Relaxed structures from a DFT study of Co(CH3C(O)CHC(CH2)O) adsorbed on Al/Co-terminated CoAl(110)

They can include metastable forms and reference structures, such as a clean host or a free molecule. Learned potentials proposed many of the starting structures, and made any amorphous part.

A slab (Al32C5Co33H6O2, net moment 3.6 μB), relaxed in rev-vdW-DF2 with the first 32 atoms held:
78
Lattice="9.8332 0 0 -3.2777 9.2708 0 0 0 25" pbc="T T F"
Al 0 0 6
Co 2.458 0 6
Al 4.917 0 6
Co 7.375 0 6
Co -0.819 2.318 6
Al 1.639 2.318 6
Co 4.097 2.318 6
Al 6.555 2.318 6
Al -1.639 4.635 6
Co 0.819 4.635 6
Al 3.278 4.635 6
Co 5.736 4.635 6
Co -2.458 6.953 6
Al 0 6.953 6
Co 2.458 6.953 6
Al 4.917 6.953 6
Co 0.819 1.159 8.007
Al 3.278 1.159 8.007
Co 5.736 1.159 8.007
Al 8.194 1.159 8.007
Al 0 3.477 8.007
Co 2.458 3.477 8.007
Al 4.917 3.477 8.007
Co 7.375 3.477 8.007
Co -0.819 5.794 8.007
Al 1.639 5.794 8.007
Co 4.097 5.794 8.007
Al 6.555 5.794 8.007
Al -1.639 8.112 8.007
Co 0.819 8.112 8.007
Al 3.278 8.112 8.007
Co 5.736 8.112 8.007
Al 4.919 -0.001 10.04
Co 7.346 0.003 10.035
Al 1.617 2.306 9.991
Co 4.096 2.311 9.995
Al 6.566 2.325 10.041
Co 8.994 2.334 10.006
Co 0.811 4.634 10.005
Al 3.258 4.641 9.976
Co 5.741 4.647 9.983
Al 8.189 4.635 10.042
Co -2.443 6.95 9.991
Co 2.467 6.96 10.037
Al 4.934 6.964 9.989
Al -3.272 9.268 10
Co -0.805 9.254 10.008
Al 0.012 6.961 10.053
Co 0.803 1.158 11.925
Al 4.926 3.49 11.93
Co 4.088 5.772 11.933
Co 5.768 8.106 11.915
Al 8.219 1.128 12.047
Co 2.432 3.487 11.95
Co -0.831 5.787 11.963
Co 0.831 8.222 12.047
Al 3.222 1.208 12.059
Co 5.731 1.181 12.066
Al -0.008 3.469 12.127
Co 7.359 3.471 12.109
Al 1.601 5.778 12.136
Al 6.547 5.803 12.098
Al 3.347 8.022 12.138
Al -1.627 8.119 12.142
O 2.17 8.326 13.614
Co 3.47 4.479 13.68
C 6.034 0.313 13.915
C 5.141 1.442 14.04
C 6.85 3.394 14.179
H 4.109 1.21 14.35
H 7.704 2.744 14.397
C 5.545 2.804 14.422
H 4.611 8.616 14.54
H 6.945 4.359 14.688
C 7.171 0.101 14.895
O 4.594 3.568 14.886
H 7.722 1.02 15.127
H 3.444 9 15.833

A slab (Al32C5Co33H6O2, net moment 3.6 μB), relaxed in rev-vdW-DF2 with the first 32 atoms held:
78
Lattice="9.8332 0 0 -3.2777 9.2708 0 0 0 25" pbc="T T F"
Al 0 0 6
Co 2.458 0 6
Al 4.917 0 6
Co 7.375 0 6
Co -0.819 2.318 6
Al 1.639 2.318 6
Co 4.097 2.318 6
Al 6.555 2.318 6
Al -1.639 4.635 6
Co 0.819 4.635 6
Al 3.278 4.635 6
Co 5.736 4.635 6
Co -2.458 6.953 6
Al 0 6.953 6
Co 2.458 6.953 6
Al 4.917 6.953 6
Co 0.819 1.159 8.007
Al 3.278 1.159 8.007
Co 5.736 1.159 8.007
Al 8.194 1.159 8.007
Al 0 3.477 8.007
Co 2.458 3.477 8.007
Al 4.917 3.477 8.007
Co 7.375 3.477 8.007
Co -0.819 5.794 8.007
Al 1.639 5.794 8.007
Co 4.097 5.794 8.007
Al 6.555 5.794 8.007
Al -1.639 8.112 8.007
Co 0.819 8.112 8.007
Al 3.278 8.112 8.007
Co 5.736 8.112 8.007
Al 0.006 0.001 9.998
Co 2.462 0.003 10.001
Al 4.922 0.009 9.99
Co 7.375 0.005 10.003
Co -0.809 2.315 9.994
Al 1.647 2.323 10.049
Co 4.101 2.32 10.013
Al 6.575 2.321 10.005
Co 0.831 4.636 10.033
Al 3.276 4.639 10.022
Co 5.734 4.638 9.986
Al 8.191 4.626 9.977
Al -0.021 6.945 10.007
Al 4.91 6.941 10.045
Co 7.361 6.952 9.989
Co 2.442 6.94 10.054
Co 0.797 1.118 11.943
Co 7.408 3.51 11.919
Co -0.909 5.752 11.893
Co 0.811 8.184 11.935
Co 5.781 8.156 11.935
Co 5.724 1.141 11.986
Co 2.518 3.54 12.027
Al 8.186 1.182 12.148
Al 5.007 3.445 12.057
Al 0.022 3.453 12.124
Co 4.042 5.686 12.051
Al 6.508 5.808 12.121
Al -1.623 8.094 12.144
Al 3.357 8.078 12.065
Al 3.248 1.187 12.166
Al 1.466 5.851 12.257
C 3.565 4.451 13.697
Co 1.813 9.105 13.722
H 2.671 3.702 13.768
O 1.825 6.037 14.05
H 4.385 4.002 14.288
C 3.095 5.729 14.258
C 3.891 6.502 15.155
O 2.579 8.503 15.269
H 4.848 6.07 15.453
C 3.606 7.778 15.628
H 8.313 0.038 16.041
C 4.559 8.463 16.566
H 5.341 7.788 16.933
H 4.005 8.882 17.419

A slab (Al32C5Co33H6O2, net moment 3.6 μB), relaxed in rev-vdW-DF2 with the first 32 atoms held:
78
Lattice="9.8332 0 0 -3.2777 9.2708 0 0 0 25" pbc="T T F"
Al 0 0 6
Co 2.458 0 6
Al 4.917 0 6
Co 7.375 0 6
Co -0.819 2.318 6
Al 1.639 2.318 6
Co 4.097 2.318 6
Al 6.555 2.318 6
Al -1.639 4.635 6
Co 0.819 4.635 6
Al 3.278 4.635 6
Co 5.736 4.635 6
Co -2.458 6.953 6
Al 0 6.953 6
Co 2.458 6.953 6
Al 4.917 6.953 6
Co 0.819 1.159 8.007
Al 3.278 1.159 8.007
Co 5.736 1.159 8.007
Al 8.194 1.159 8.007
Al 0 3.477 8.007
Co 2.458 3.477 8.007
Al 4.917 3.477 8.007
Co 7.375 3.477 8.007
Co -0.819 5.794 8.007
Al 1.639 5.794 8.007
Co 4.097 5.794 8.007
Al 6.555 5.794 8.007
Al -1.639 8.112 8.007
Co 0.819 8.112 8.007
Al 3.278 8.112 8.007
Co 5.736 8.112 8.007
Al 0.006 0.002 9.998
Co 2.462 0.003 10.001
Al 4.922 0.009 9.99
Co 7.375 0.005 10.002
Co -0.809 2.315 9.993
Al 1.647 2.322 10.048
Co 4.102 2.32 10.013
Al 6.575 2.321 10.004
Co 0.831 4.636 10.033
Al 3.276 4.639 10.022
Co 5.733 4.638 9.987
Al 8.191 4.626 9.977
Al -0.021 6.945 10.007
Al 4.91 6.941 10.044
Co 7.361 6.953 9.989
Co 2.442 6.94 10.054
Co 0.797 1.119 11.943
Co 7.407 3.51 11.919
Co -0.909 5.753 11.894
Co 0.812 8.184 11.936
Co 5.781 8.156 11.934
Co 5.724 1.142 11.985
Co 2.516 3.538 12.026
Al 8.186 1.182 12.147
Al 5.006 3.446 12.058
Al 0.021 3.454 12.125
Co 4.042 5.687 12.052
Al 6.509 5.808 12.119
Al -1.623 8.095 12.144
Al 3.356 8.079 12.062
Al 3.248 1.187 12.166
Al 1.466 5.851 12.259
C 3.57 4.445 13.694
Co 1.817 9.107 13.721
H 2.672 3.702 13.77
O 1.836 6.038 14.05
C 3.109 5.731 14.245
H 4.389 3.994 14.285
C 3.918 6.51 15.127
O 2.6 8.504 15.259
H 4.88 6.081 15.411
C 3.638 7.787 15.598
H 8.358 0.048 15.952
C 4.613 8.485 16.504
H 5.402 7.813 16.864
H 4.081 8.921 17.361

A slab (Al32C5Co33H6O2, net moment 2.8 μB), relaxed in rev-vdW-DF2 with the first 32 atoms held:
78
Lattice="9.8332 0 0 -3.2777 9.2708 0 0 0 25" pbc="T T F"
Al 0 0 6
Co 2.458 0 6
Al 4.917 0 6
Co 7.375 0 6
Co -0.819 2.318 6
Al 1.639 2.318 6
Co 4.097 2.318 6
Al 6.555 2.318 6
Al -1.639 4.635 6
Co 0.819 4.635 6
Al 3.278 4.635 6
Co 5.736 4.635 6
Co -2.458 6.953 6
Al 0 6.953 6
Co 2.458 6.953 6
Al 4.917 6.953 6
Co 0.819 1.159 8.007
Al 3.278 1.159 8.007
Co 5.736 1.159 8.007
Al 8.194 1.159 8.007
Al 0 3.477 8.007
Co 2.458 3.477 8.007
Al 4.917 3.477 8.007
Co 7.375 3.477 8.007
Co -0.819 5.794 8.007
Al 1.639 5.794 8.007
Co 4.097 5.794 8.007
Al 6.555 5.794 8.007
Al -1.639 8.112 8.007
Co 0.819 8.112 8.007
Al 3.278 8.112 8.007
Co 5.736 8.112 8.007
Al 0.003 0.011 9.985
Co -0.821 2.319 9.992
Al 1.637 2.331 10.033
Co 4.111 2.312 10.002
Co 0.808 4.636 9.984
Al 3.269 4.618 9.978
Co 5.733 4.631 9.991
Al 8.184 4.63 9.994
Co -2.453 6.953 9.984
Al -0.002 6.965 10.043
Co 2.464 6.969 10.03
Al 4.936 6.957 10.002
Co -0.807 9.266 10.003
Co 4.078 9.269 10.024
Al 6.554 2.315 10.055
Al 1.635 9.264 10.081
Co 0.792 1.133 11.935
Co 7.409 3.52 11.946
Co -0.884 5.744 11.919
Co 4.111 5.713 11.91
Co 5.796 8.151 11.897
Co 2.506 3.551 11.97
Al 1.552 5.797 12.002
Co 5.693 1.139 12.09
Al 3.21 1.229 12.05
Al 8.181 1.182 12.103
Al 0.026 3.453 12.142
Al 6.522 5.807 12.149
Al -1.644 8.099 12.094
Co 0.781 8.149 12.136
Al 4.959 3.463 12.16
Al 3.4 8.039 12.164
Co 3.047 5.851 13.869
O 3.141 7.893 14.048
C 5.537 0.842 14.116
C 2.015 8.679 14.051
C 0.715 8.094 14.271
H 6.483 1.085 14.611
H 4.705 1.41 14.553
H -0.058 8.811 14.566
O 1.416 5.885 14.932
C 0.535 6.8 14.891
H -1.555 7.209 15.307
H -1.055 5.492 15.479
C -0.749 6.536 15.628
H -0.575 6.688 16.706

A slab (Al32C5Co33H6O2, net moment 4.6 μB), relaxed in rev-vdW-DF2 with the first 32 atoms held:
78
Lattice="9.8332 0 0 -3.2777 9.2708 0 0 0 25" pbc="T T F"
Al 0 0 6
Co 2.458 0 6
Al 4.917 0 6
Co 7.375 0 6
Co -0.819 2.318 6
Al 1.639 2.318 6
Co 4.097 2.318 6
Al 6.555 2.318 6
Al -1.639 4.635 6
Co 0.819 4.635 6
Al 3.278 4.635 6
Co 5.736 4.635 6
Co -2.458 6.953 6
Al 0 6.953 6
Co 2.458 6.953 6
Al 4.917 6.953 6
Co 0.819 1.159 8.007
Al 3.278 1.159 8.007
Co 5.736 1.159 8.007
Al 8.194 1.159 8.007
Al 0 3.477 8.007
Co 2.458 3.477 8.007
Al 4.917 3.477 8.007
Co 7.375 3.477 8.007
Co -0.819 5.794 8.007
Al 1.639 5.794 8.007
Co 4.097 5.794 8.007
Al 6.555 5.794 8.007
Al -1.639 8.112 8.007
Co 0.819 8.112 8.007
Al 3.278 8.112 8.007
Co 5.736 8.112 8.007
Al 0 0.003 10.009
Co 2.457 0 9.992
Al 4.92 0.007 9.992
Co 7.377 0 9.997
Co -0.821 2.323 10.007
Al 1.63 2.305 9.997
Co 4.087 2.325 10.001
Al 6.549 2.311 10.016
Al -1.637 4.633 10.009
Al 3.28 4.642 10.002
Co 5.728 4.638 9.995
Co -2.444 6.945 10.008
Co 2.455 6.948 10.022
Al 4.916 6.966 10.005
Co 0.826 4.642 10.058
Al -0.004 6.948 10.051
Co 5.72 1.13 11.935
Co 0.805 1.167 11.935
Co 2.472 3.484 11.946
Co 7.353 3.479 11.914
Co 5.738 8.133 11.927
Co 0.84 8.188 11.917
Co -0.933 5.756 12.025
Co 4.071 5.782 11.974
Al 3.264 1.179 12.146
Al 8.177 1.16 12.133
Al 4.956 3.44 12.147
Al -0.002 3.467 12.139
Al 6.477 5.814 12.077
Al -1.635 8.13 12.108
Al 1.581 5.888 12.25
Al 3.293 8.113 12.152
Co 3.264 4.549 13.768
H -1.016 5.907 13.791
C -0.713 4.8 13.915
O 1.52 5.497 14.133
H 8.299 4.256 14.398
C 0.544 4.72 14.617
O 3.187 3.784 15.524
C 0.801 3.853 15.689
C 2.086 3.48 16.123
H -0.056 3.379 16.168
H 2.752 1.671 17.046
C 2.241 2.603 17.334
H 1.279 2.365 17.803
H 2.887 3.109 18.067
